Relaxed structures from a DFT study of Cl at the Σ9 (221)[1-10] symmetric tilt grain boundary in fcc Ir

They can include metastable forms and reference structures, such as a clean host or a free molecule. Learned potentials proposed many of the starting structures, and made any amorphous part.

A periodic cell (ClIr151), relaxed in r2SCAN with the first 24 atoms held:
152
Lattice="5.4376 8.1564 0 -5.4376 8.1564 0 0 0 24.9579" pbc="T T T"
Ir -3.399 6.175 0.545
Ir -0.68 6.175 0.545
Ir 2.039 6.175 0.545
Ir -0.68 14.331 0.545
Ir -4.758 8.354 1.165
Ir -2.039 8.355 1.165
Ir 0.68 8.355 1.165
Ir 3.399 8.355 1.165
Ir -0.68 2.534 1.722
Ir -3.399 10.689 1.722
Ir -0.68 10.69 1.722
Ir 2.039 10.69 1.722
Ir -2.039 6.612 23.236
Ir 0.68 6.612 23.236
Ir 3.399 6.612 23.236
Ir 0.68 14.768 23.236
Ir -0.68 4.277 23.792
Ir 2.039 4.277 23.792
Ir -0.68 12.433 23.792
Ir 2.039 12.433 23.792
Ir 0.68 2.096 24.413
Ir -2.039 10.253 24.413
Ir 0.68 10.253 24.413
Ir 3.399 10.253 24.413
Ir -2.04 4.757 2.4
Ir 0.679 4.757 2.4
Ir -2.041 12.915 2.396
Ir 0.68 12.914 2.396
Ir -3.397 7.022 3.051
Ir -0.68 7.02 3.054
Ir 2.038 7.022 3.051
Ir -0.68 15.178 3.053
Ir 0.68 1.144 3.671
Ir -2.041 9.296 3.68
Ir 0.68 9.296 3.679
Ir 3.398 9.3 3.671
Ir -0.681 3.397 4.302
Ir 2.039 3.399 4.304
Ir -0.681 11.555 4.291
Ir 2.037 11.556 4.305
Ir -2.039 5.662 4.971
Ir 0.677 5.662 4.971
Ir 3.4 5.664 4.968
Ir 0.678 13.822 4.969
Ir -3.384 7.958 5.587
Ir -0.679 7.954 5.602
Ir 2.026 7.961 5.587
Ir 4.758 7.958 5.589
Ir 0.681 2.042 6.237
Ir -2.035 10.204 6.242
Ir 0.676 10.204 6.241
Ir 3.396 10.198 6.235
Ir -0.68 4.284 6.87
Ir 2.06 4.289 6.883
Ir -0.681 12.442 6.888
Ir 2.017 12.445 6.885
Ir 3.373 6.593 7.449
Ir 0.708 14.749 7.449
Ir -2.038 6.571 7.494
Ir 0.68 6.571 7.493
Ir -3.395 8.844 8.159
Ir -0.681 8.849 8.171
Ir 2.032 8.844 8.159
Ir 4.757 8.823 8.166
Ir 0.683 2.931 8.8
Ir -2.04 11.104 8.809
Ir 0.678 11.105 8.809
Ir 3.396 11.089 8.799
Ir -3.335 5.197 9.415
Ir -0.679 5.217 9.42
Ir 1.976 5.195 9.416
Cl -0.686 13.825 9.74
Ir -4.681 7.517 10.069
Ir -2.026 7.484 10.075
Ir 0.665 7.487 10.076
Ir 3.321 7.519 10.07
Ir -0.679 1.556 10.749
Ir -0.681 9.744 10.732
Ir -3.394 9.697 10.759
Ir 2.032 9.698 10.759
Ir -2.028 3.862 11.319
Ir 0.668 3.862 11.32
Ir -2.051 12.018 11.346
Ir 0.694 12.018 11.348
Ir -3.391 6.039 11.933
Ir 2.031 6.041 11.933
Ir -0.68 6.055 11.936
Ir -0.68 14.199 11.993
Ir 0.679 1.964 13.028
Ir -2.04 10.112 13.027
Ir 0.679 10.112 13.027
Ir 3.398 10.121 13.028
Ir -3.405 7.938 13.654
Ir -0.682 7.947 13.653
Ir 2.043 7.939 13.654
Ir 4.757 7.952 13.67
Ir -2.037 5.612 14.207
Ir 0.673 5.612 14.207
Ir 3.385 5.604 14.213
Ir 0.689 13.759 14.211
Ir -0.682 3.385 14.887
Ir 2.038 3.385 14.888
Ir -0.682 11.535 14.884
Ir 2.036 11.541 14.888
Ir 0.677 1.127 15.545
Ir -2.044 9.277 15.54
Ir 0.68 9.277 15.541
Ir 3.398 9.283 15.544
Ir -3.399 7.004 16.165
Ir -0.68 7.005 16.164
Ir 2.038 7.004 16.165
Ir -0.68 15.157 16.167
Ir -2.04 4.748 16.786
Ir 0.679 4.748 16.787
Ir -2.039 12.903 16.789
Ir 0.678 12.903 16.789
Ir -0.681 2.483 17.46
Ir -3.399 10.638 17.46
Ir -0.681 10.637 17.458
Ir 2.038 10.638 17.46
Ir -4.759 8.354 18.087
Ir -2.04 8.354 18.086
Ir 0.679 8.354 18.086
Ir 3.398 8.354 18.087
Ir -3.399 6.109 18.723
Ir -0.681 6.108 18.721
Ir 2.038 6.109 18.723
Ir -0.681 14.265 18.723
Ir -2.04 3.865 19.358
Ir 0.679 3.865 19.359
Ir -2.039 12.021 19.359
Ir 0.678 12.021 19.359
Ir -0.681 1.581 19.986
Ir -3.399 9.736 19.985
Ir -0.681 9.736 19.985
Ir 2.038 9.737 19.985
Ir -4.759 7.47 20.656
Ir -2.041 7.47 20.656
Ir 0.679 7.47 20.656
Ir 3.398 7.47 20.656
Ir -3.4 5.214 21.281
Ir -0.681 5.215 21.281
Ir 2.038 5.214 21.281
Ir -0.681 13.371 21.282
Ir 0.68 2.941 21.904
Ir -2.039 11.097 21.904
Ir 0.68 11.098 21.904
Ir 3.399 11.097 21.903
Ir -3.398 8.833 22.556
Ir -0.679 8.834 22.556
Ir 2.039 8.833 22.556
Ir 4.758 8.834 22.556

A periodic cell (ClIr152), relaxed in r2SCAN with the first 24 atoms held:
153
Lattice="5.4376 8.1564 0 -5.4376 8.1564 0 0 0 24.9579" pbc="T T T"
Ir -3.399 6.175 0.545
Ir -0.68 6.175 0.545
Ir 2.039 6.175 0.545
Ir -0.68 14.331 0.545
Ir -4.758 8.354 1.165
Ir -2.039 8.355 1.165
Ir 0.68 8.355 1.165
Ir 3.399 8.355 1.165
Ir -0.68 2.534 1.722
Ir -3.399 10.689 1.722
Ir -0.68 10.69 1.722
Ir 2.039 10.69 1.722
Ir -2.039 6.612 23.236
Ir 0.68 6.612 23.236
Ir 3.399 6.612 23.236
Ir 0.68 14.768 23.236
Ir -0.68 4.277 23.792
Ir 2.039 4.277 23.792
Ir -0.68 12.433 23.792
Ir 2.039 12.433 23.792
Ir 0.68 2.096 24.413
Ir -2.039 10.253 24.413
Ir 0.68 10.253 24.413
Ir 3.399 10.253 24.413
Ir -2.039 4.753 2.377
Ir 0.681 4.755 2.393
Ir -2.039 12.911 2.393
Ir 0.679 12.91 2.378
Ir -3.398 7.018 3.043
Ir -0.679 7.019 3.043
Ir 2.04 7.019 3.045
Ir -0.68 15.175 3.043
Ir 0.679 1.137 3.664
Ir -2.039 9.293 3.663
Ir 0.68 9.293 3.66
Ir 3.397 9.293 3.66
Ir -0.682 3.389 4.285
Ir 2.039 3.389 4.291
Ir -0.678 11.546 4.285
Ir 2.039 11.552 4.282
Ir -2.041 5.653 4.934
Ir 0.68 13.809 4.934
Ir 0.677 5.656 4.956
Ir 3.399 5.656 4.956
Ir -3.399 7.936 5.577
Ir -0.677 7.939 5.576
Ir 2.039 7.94 5.582
Ir 4.756 7.94 5.577
Ir 0.676 2.033 6.213
Ir -2.034 10.188 6.213
Ir 0.681 10.178 6.215
Ir 3.397 10.177 6.215
Ir -0.688 4.28 6.839
Ir -0.673 12.438 6.839
Ir 2.039 12.428 6.847
Ir 2.039 4.278 6.853
Ir -2.036 6.541 7.453
Ir 0.687 6.554 7.476
Ir 3.393 6.554 7.475
Ir 0.677 14.698 7.452
Ir -3.398 8.828 8.107
Ir -0.666 8.823 8.13
Ir 4.743 8.825 8.131
Ir 2.038 8.82 8.153
Ir 0.665 2.94 8.749
Ir -2.023 11.096 8.75
Ir 0.683 11.071 8.752
Ir 3.397 11.072 8.751
Ir -3.4 5.186 9.406
Ir -0.678 5.193 9.392
Ir 2.04 5.202 9.401
Ir -0.681 13.35 9.391
Ir -4.862 7.437 9.943
Ir -1.935 7.435 9.945
Ir 0.701 7.453 10.071
Ir 3.378 7.455 10.072
Ir -0.697 1.518 10.743
Ir -0.662 9.674 10.741
Ir -3.399 9.881 10.661
Ir 2.04 9.662 10.758
Ir -1.998 3.781 11.242
Ir 0.636 11.939 11.242
Ir 0.67 3.88 11.285
Ir -2.029 12.037 11.285
Cl -3.4 7.844 11.624
Ir 2.039 6.048 11.935
Ir -0.698 6 11.954
Ir -0.662 14.158 11.953
Ir -3.399 5.646 12.189
Ir 0.676 10.127 13.037
Ir 3.405 10.127 13.037
Ir 0.666 2.044 13.061
Ir -2.023 10.201 13.059
Ir -0.673 7.951 13.681
Ir 2.038 7.956 13.66
Ir 4.75 7.951 13.68
Ir -3.399 7.959 13.818
Ir 0.685 5.645 14.235
Ir 3.391 5.645 14.235
Ir -1.981 5.643 14.322
Ir 0.62 13.798 14.321
Ir -0.679 3.401 14.909
Ir 2.039 3.407 14.905
Ir -0.681 11.557 14.91
Ir 2.038 11.558 14.904
Ir 0.668 1.16 15.59
Ir -2.028 9.317 15.589
Ir 0.685 9.302 15.566
Ir 3.392 9.302 15.566
Ir -3.399 7.005 16.237
Ir -0.671 7.035 16.199
Ir 2.039 7.03 16.187
Ir -0.688 15.192 16.198
Ir -2.036 4.756 16.827
Ir 0.683 4.769 16.813
Ir -2.042 12.925 16.813
Ir 0.676 12.912 16.827
Ir -0.681 2.497 17.486
Ir -3.399 10.657 17.483
Ir -0.679 10.653 17.487
Ir 2.038 10.655 17.483
Ir -4.761 8.366 18.117
Ir -2.037 8.366 18.116
Ir 0.685 8.373 18.116
Ir 3.392 8.374 18.115
Ir -0.679 6.122 18.744
Ir 2.039 6.122 18.738
Ir -0.68 14.279 18.745
Ir -3.399 6.115 18.772
Ir -2.04 3.876 19.386
Ir 0.68 3.877 19.375
Ir -2.039 12.033 19.375
Ir 0.682 12.032 19.386
Ir -0.681 1.593 20.004
Ir -3.399 9.746 20.002
Ir -0.679 9.748 20.004
Ir 2.039 9.752 20.008
Ir -4.76 7.479 20.674
Ir -2.038 7.48 20.673
Ir 0.68 7.48 20.669
Ir 3.397 7.48 20.67
Ir -3.399 5.221 21.305
Ir -0.679 5.222 21.296
Ir 2.039 5.222 21.291
Ir -0.682 13.378 21.295
Ir 0.68 2.947 21.912
Ir -2.039 11.103 21.911
Ir 0.679 11.101 21.918
Ir 3.399 11.102 21.917
Ir -3.398 8.839 22.568
Ir -0.679 8.837 22.568
Ir 2.04 8.837 22.569
Ir 4.759 8.837 22.568

A slab (ClIr152), relaxed in r2SCAN with the first 24 atoms held:
153
Lattice="5.4376 8.1564 0 -5.4376 8.1564 0 0 0 36.75" pbc="T T F"
Ir -2.041 6.624 16.655
Ir 0.678 6.623 16.655
Ir 3.397 6.624 16.655
Ir 0.678 14.78 16.655
Ir -0.682 4.281 17.218
Ir 2.037 4.28 17.218
Ir -0.681 12.437 17.218
Ir 2.037 12.437 17.218
Ir 0.678 2.099 17.826
Ir -2.041 10.255 17.826
Ir 0.678 10.255 17.826
Ir 3.397 10.255 17.826
Ir -3.401 6.177 18.92
Ir -0.682 6.177 18.92
Ir 2.037 6.177 18.92
Ir -0.681 14.333 18.92
Ir -4.76 8.358 19.527
Ir -2.041 8.359 19.527
Ir 0.678 8.359 19.527
Ir 3.397 8.359 19.527
Ir -0.682 2.546 20.09
Ir -3.401 10.701 20.09
Ir -0.681 10.702 20.09
Ir 2.037 10.702 20.09
Cl -3.399 10.688 4.588
Ir 0.657 1.965 6.438
Ir -2.019 10.119 6.44
Ir 0.699 10.1 6.504
Ir 3.381 10.1 6.505
Ir -3.4 7.916 7.101
Ir -0.683 7.934 7.085
Ir 2.038 7.917 7.084
Ir 4.76 7.934 7.085
Ir -2.042 5.718 7.7
Ir 0.675 5.712 7.703
Ir 3.398 5.713 7.703
Ir 0.677 13.873 7.7
Ir -0.679 3.43 8.212
Ir 2.038 3.436 8.249
Ir -0.683 11.587 8.21
Ir 2.038 11.602 8.208
Ir 0.678 1.155 8.94
Ir -2.037 9.312 8.94
Ir 0.682 9.304 8.965
Ir 3.396 9.303 8.965
Ir -3.399 7.022 9.611
Ir -0.683 7.016 9.603
Ir 2.039 7.01 9.602
Ir -0.677 15.172 9.603
Ir -2.036 4.74 10.19
Ir 0.681 4.74 10.196
Ir -2.037 12.896 10.196
Ir 0.679 12.898 10.19
Ir -0.68 2.488 10.858
Ir -3.399 10.636 10.859
Ir -0.68 10.645 10.858
Ir 2.039 10.648 10.861
Ir -4.76 8.37 11.499
Ir -2.041 8.37 11.499
Ir 0.675 8.376 11.478
Ir 3.398 8.376 11.478
Ir -3.4 6.117 12.139
Ir -0.679 6.121 12.142
Ir 2.038 6.122 12.142
Ir -0.683 14.277 12.142
Ir -2.039 3.882 12.764
Ir 0.679 3.88 12.763
Ir -2.039 12.036 12.763
Ir 0.679 12.038 12.764
Ir -0.681 1.598 13.401
Ir -3.4 9.757 13.402
Ir -0.681 9.755 13.401
Ir 2.038 9.753 13.401
Ir -4.759 7.478 14.072
Ir -2.042 7.478 14.072
Ir 0.678 7.476 14.069
Ir 3.396 7.477 14.07
Ir -3.401 5.224 14.696
Ir -0.681 5.224 14.696
Ir 2.037 5.223 14.695
Ir -0.683 13.381 14.696
Ir 0.678 2.955 15.319
Ir -2.04 11.112 15.319
Ir 0.679 11.111 15.319
Ir 3.397 11.111 15.319
Ir -3.4 8.847 15.963
Ir -0.681 8.846 15.961
Ir 2.037 8.845 15.96
Ir 4.756 8.846 15.961
Ir -2.041 4.768 20.785
Ir 0.678 4.768 20.785
Ir -2.041 12.924 20.785
Ir 0.678 12.925 20.785
Ir -3.4 7.034 21.427
Ir -0.681 7.034 21.427
Ir 2.038 7.034 21.428
Ir -0.681 15.191 21.427
Ir 0.677 1.147 22.05
Ir -2.041 9.303 22.05
Ir 0.678 9.303 22.05
Ir 3.396 9.303 22.05
Ir -0.682 3.4 22.676
Ir 2.037 3.4 22.675
Ir -0.681 11.556 22.676
Ir 2.037 11.556 22.676
Ir -2.04 5.675 23.345
Ir 0.679 5.675 23.345
Ir 3.397 5.675 23.345
Ir 0.679 13.831 23.345
Ir -3.398 7.961 23.982
Ir -0.68 7.961 23.982
Ir 2.039 7.962 23.983
Ir 4.758 7.961 23.982
Ir 0.679 2.046 24.601
Ir -2.04 10.202 24.601
Ir 0.678 10.202 24.601
Ir 3.397 10.202 24.601
Ir -0.682 4.299 25.269
Ir 2.037 4.298 25.269
Ir -0.682 12.455 25.269
Ir 2.037 12.455 25.269
Ir -2.04 6.569 25.885
Ir 0.679 6.569 25.885
Ir 3.398 6.569 25.885
Ir 0.679 14.725 25.885
Ir -3.397 8.82 26.548
Ir -0.678 8.82 26.548
Ir 2.041 8.82 26.548
Ir 4.76 8.82 26.548
Ir 0.68 2.929 27.143
Ir -2.039 11.085 27.143
Ir 0.68 11.085 27.143
Ir 3.398 11.085 27.143
Ir -3.398 5.223 27.783
Ir -0.679 5.223 27.783
Ir 2.04 5.223 27.783
Ir -0.679 13.38 27.783
Ir -4.759 7.516 28.537
Ir -2.04 7.516 28.537
Ir 0.678 7.516 28.538
Ir 3.397 7.516 28.537
Ir -0.683 1.63 29.047
Ir -3.401 9.787 29.047
Ir -0.683 9.786 29.047
Ir 2.036 9.786 29.047
Ir -2.041 3.847 29.662
Ir 0.678 3.847 29.662
Ir -2.041 12.003 29.662
Ir 0.678 12.003 29.662
Ir -3.399 6.022 30.244
Ir -0.68 6.022 30.244
Ir 2.039 6.022 30.244
Ir -0.68 14.178 30.244

A slab (ClIr152), relaxed in r2SCAN with the first 24 atoms held:
153
Lattice="5.4376 8.1564 0 -5.4376 8.1564 0 0 0 36.75" pbc="T T F"
Ir -2.041 6.624 16.655
Ir 0.678 6.623 16.655
Ir 3.397 6.624 16.655
Ir 0.678 14.78 16.655
Ir -0.682 4.281 17.218
Ir 2.037 4.28 17.218
Ir -0.681 12.437 17.218
Ir 2.037 12.437 17.218
Ir 0.678 2.099 17.826
Ir -2.041 10.255 17.826
Ir 0.678 10.255 17.826
Ir 3.397 10.255 17.826
Ir -3.401 6.177 18.92
Ir -0.682 6.177 18.92
Ir 2.037 6.177 18.92
Ir -0.681 14.333 18.92
Ir -4.76 8.358 19.527
Ir -2.041 8.359 19.527
Ir 0.678 8.359 19.527
Ir 3.397 8.359 19.527
Ir -0.682 2.546 20.09
Ir -3.401 10.701 20.09
Ir -0.681 10.702 20.09
Ir 2.037 10.702 20.09
Cl -1.977 10.88 4.295
Ir -2.038 10.125 6.421
Ir 0.641 1.945 6.503
Ir 0.719 10.101 6.502
Ir 3.401 10.102 6.503
Ir -3.392 7.948 7.088
Ir -0.688 7.947 7.088
Ir 2.041 7.919 7.085
Ir 4.755 7.919 7.085
Ir -2.042 5.717 7.701
Ir 0.673 5.723 7.698
Ir 3.396 5.708 7.704
Ir 0.682 13.879 7.699
Ir 2.04 3.427 8.211
Ir -0.684 3.45 8.209
Ir -0.68 11.584 8.212
Ir 2.042 11.606 8.207
Ir -2.038 9.317 8.936
Ir 0.678 1.151 8.959
Ir 0.683 9.308 8.958
Ir 3.4 9.304 8.966
Ir -3.393 7.021 9.607
Ir -0.683 7.021 9.607
Ir 2.039 7.01 9.603
Ir -0.678 15.166 9.603
Ir -2.037 4.748 10.195
Ir 0.685 4.738 10.188
Ir -2.037 12.896 10.198
Ir 0.679 12.894 10.189
Ir -0.68 2.491 10.861
Ir -3.396 10.64 10.859
Ir -0.683 10.639 10.859
Ir 2.04 10.648 10.861
Ir -4.758 8.377 11.48
Ir -2.041 8.362 11.519
Ir 0.676 8.376 11.48
Ir 3.396 8.376 11.477
Ir -3.402 6.12 12.142
Ir -0.678 6.119 12.141
Ir 2.039 6.123 12.142
Ir -0.68 14.28 12.142
Ir -2.039 3.883 12.764
Ir 0.681 3.881 12.763
Ir -2.038 12.037 12.761
Ir 0.679 12.037 12.764
Ir -0.681 1.597 13.401
Ir -3.4 9.756 13.401
Ir -0.68 9.755 13.401
Ir 2.038 9.754 13.4
Ir -4.76 7.476 14.072
Ir -2.041 7.477 14.075
Ir 0.679 7.476 14.071
Ir 3.397 7.477 14.07
Ir -3.401 5.224 14.697
Ir -0.681 5.223 14.696
Ir 2.038 5.224 14.695
Ir -0.683 13.38 14.695
Ir 0.678 2.956 15.319
Ir -2.04 11.112 15.319
Ir 0.679 11.112 15.319
Ir 3.398 11.111 15.319
Ir -3.401 8.847 15.963
Ir -0.68 8.847 15.963
Ir 2.037 8.846 15.96
Ir 4.756 8.846 15.961
Ir -2.041 4.768 20.785
Ir 0.678 4.768 20.785
Ir -2.041 12.925 20.785
Ir 0.678 12.925 20.786
Ir -3.399 7.034 21.427
Ir -0.681 7.034 21.427
Ir 2.038 7.034 21.427
Ir -0.681 15.191 21.428
Ir 0.677 1.146 22.05
Ir -2.041 9.303 22.05
Ir 0.678 9.303 22.05
Ir 3.396 9.303 22.05
Ir -0.682 3.399 22.676
Ir 2.037 3.4 22.676
Ir -0.681 11.556 22.676
Ir 2.037 11.556 22.676
Ir -2.04 5.675 23.345
Ir 0.679 5.675 23.345
Ir 3.398 5.675 23.345
Ir 0.679 13.831 23.345
Ir -3.398 7.961 23.982
Ir -0.68 7.961 23.982
Ir 2.039 7.961 23.983
Ir 4.758 7.961 23.983
Ir 0.679 2.045 24.601
Ir -2.04 10.202 24.601
Ir 0.678 10.202 24.601
Ir 3.397 10.202 24.601
Ir -0.682 4.298 25.269
Ir 2.037 4.298 25.269
Ir -0.682 12.455 25.269
Ir 2.037 12.455 25.269
Ir -2.04 6.568 25.885
Ir 0.679 6.569 25.885
Ir 3.398 6.568 25.885
Ir 0.679 14.725 25.885
Ir -3.397 8.82 26.548
Ir -0.678 8.82 26.548
Ir 2.041 8.82 26.548
Ir 4.76 8.82 26.548
Ir 0.68 2.929 27.143
Ir -2.039 11.085 27.143
Ir 0.68 11.085 27.143
Ir 3.399 11.085 27.143
Ir -3.398 5.223 27.783
Ir -0.679 5.223 27.783
Ir 2.04 5.223 27.783
Ir -0.679 13.379 27.783
Ir -4.759 7.516 28.537
Ir -2.04 7.516 28.537
Ir 0.678 7.516 28.537
Ir 3.397 7.516 28.537
Ir -0.683 1.63 29.047
Ir -3.401 9.786 29.047
Ir -0.683 9.786 29.047
Ir 2.036 9.786 29.047
Ir -2.041 3.847 29.662
Ir 0.678 3.847 29.662
Ir -2.041 12.003 29.662
Ir 0.678 12.003 29.662
Ir -3.399 6.022 30.244
Ir -0.68 6.022 30.244
Ir 2.039 6.022 30.244
Ir -0.68 14.178 30.244

A slab (ClIr152), relaxed in r2SCAN with the first 24 atoms held:
153
Lattice="5.4376 8.1564 0 -5.4376 8.1564 0 0 0 36.75" pbc="T T F"
Ir -2.041 6.624 16.655
Ir 0.678 6.623 16.655
Ir 3.397 6.624 16.655
Ir 0.678 14.78 16.655
Ir -0.682 4.281 17.218
Ir 2.037 4.28 17.218
Ir -0.681 12.437 17.218
Ir 2.037 12.437 17.218
Ir 0.678 2.099 17.826
Ir -2.041 10.255 17.826
Ir 0.678 10.255 17.826
Ir 3.397 10.255 17.826
Ir -3.401 6.177 18.92
Ir -0.682 6.177 18.92
Ir 2.037 6.177 18.92
Ir -0.681 14.333 18.92
Ir -4.76 8.358 19.527
Ir -2.041 8.359 19.527
Ir 0.678 8.359 19.527
Ir 3.397 8.359 19.527
Ir -0.682 2.546 20.09
Ir -3.401 10.701 20.09
Ir -0.681 10.702 20.09
Ir 2.037 10.702 20.09
Cl -2.038 12.424 5.442
Ir 0.647 1.954 6.515
Ir 0.711 10.11 6.515
Ir 3.398 10.1 6.505
Ir -2.039 10.213 6.466
Ir 2.026 7.925 7.072
Ir 4.768 7.924 7.073
Ir -3.383 7.971 7.077
Ir -0.699 7.971 7.077
Ir 3.394 5.641 7.603
Ir -2.042 5.721 7.695
Ir 0.658 5.709 7.699
Ir 0.696 13.865 7.699
Ir -0.694 3.449 8.212
Ir 2.05 11.604 8.211
Ir 2.004 3.415 8.289
Ir -0.646 11.572 8.29
Ir 0.672 1.136 8.964
Ir -2.04 9.318 8.956
Ir 0.687 9.293 8.964
Ir 3.399 9.287 8.965
Ir -3.402 7.016 9.599
Ir -0.676 7.016 9.598
Ir 2.053 6.985 9.572
Ir -0.694 15.143 9.572
Ir 0.679 4.745 10.204
Ir -2.038 4.753 10.202
Ir -2.038 12.891 10.197
Ir 0.682 12.901 10.204
Ir -0.687 2.486 10.863
Ir -3.406 10.638 10.871
Ir -0.675 10.638 10.871
Ir 2.044 10.643 10.863
Ir -4.765 8.372 11.477
Ir -2.042 8.37 11.481
Ir 0.681 8.372 11.478
Ir 3.395 8.368 11.47
Ir -3.4 6.127 12.147
Ir -0.681 6.127 12.147
Ir 2.037 6.123 12.139
Ir -0.68 14.279 12.14
Ir -2.04 3.884 12.764
Ir 0.679 3.882 12.766
Ir -2.04 12.036 12.762
Ir 0.68 12.039 12.765
Ir -0.684 1.593 13.401
Ir 2.04 9.75 13.401
Ir -3.403 9.751 13.4
Ir -0.678 9.75 13.401
Ir -4.761 7.477 14.072
Ir -2.041 7.485 14.071
Ir 0.678 7.477 14.072
Ir 3.396 7.475 14.067
Ir -3.401 5.226 14.695
Ir -0.682 5.226 14.695
Ir 2.036 5.225 14.695
Ir -0.683 13.381 14.694
Ir 0.676 2.955 15.318
Ir -2.04 11.109 15.313
Ir 0.68 11.112 15.318
Ir 3.397 11.113 15.319
Ir -3.402 8.845 15.965
Ir -0.68 8.845 15.965
Ir 2.037 8.846 15.961
Ir 4.755 8.846 15.961
Ir -2.041 4.768 20.785
Ir 0.678 4.768 20.785
Ir -2.041 12.925 20.786
Ir 0.678 12.925 20.786
Ir -3.4 7.034 21.428
Ir -0.681 7.034 21.427
Ir 2.038 7.034 21.428
Ir -0.681 15.191 21.428
Ir -2.041 9.303 22.05
Ir 0.677 9.303 22.05
Ir 0.677 1.146 22.05
Ir 3.396 9.303 22.05
Ir -0.682 3.399 22.676
Ir 2.037 3.399 22.676
Ir -0.682 11.556 22.676
Ir 2.037 11.556 22.676
Ir -2.04 5.675 23.345
Ir 0.679 5.675 23.345
Ir 3.398 5.675 23.345
Ir 0.679 13.831 23.345
Ir -3.398 7.961 23.983
Ir -0.68 7.961 23.983
Ir 2.039 7.962 23.983
Ir 4.758 7.961 23.983
Ir 0.679 2.046 24.601
Ir -2.04 10.202 24.601
Ir 0.679 10.202 24.601
Ir 3.397 10.202 24.601
Ir -0.682 4.299 25.27
Ir 2.037 4.299 25.27
Ir -0.682 12.455 25.27
Ir 2.036 12.455 25.27
Ir -2.04 6.569 25.886
Ir 0.679 6.569 25.886
Ir 3.398 6.569 25.886
Ir 0.679 14.725 25.886
Ir -3.397 8.82 26.549
Ir -0.678 8.82 26.549
Ir 2.041 8.82 26.549
Ir 4.76 8.82 26.549
Ir 0.68 2.929 27.143
Ir -2.039 11.085 27.143
Ir 0.68 11.085 27.143
Ir 3.399 11.085 27.143
Ir -3.398 5.223 27.784
Ir -0.679 5.223 27.784
Ir 2.04 5.223 27.784
Ir -0.679 13.38 27.784
Ir -4.759 7.516 28.538
Ir -2.04 7.516 28.538
Ir 0.678 7.516 28.538
Ir 3.397 7.516 28.538
Ir -0.683 1.63 29.047
Ir -3.401 9.786 29.047
Ir -0.682 9.786 29.047
Ir 2.036 9.786 29.047
Ir -2.041 3.847 29.662
Ir 0.678 3.847 29.662
Ir -2.041 12.003 29.662
Ir 0.678 12.003 29.662
Ir -3.399 6.022 30.245
Ir -0.68 6.022 30.245
Ir 2.039 6.022 30.245
Ir -0.68 14.178 30.245
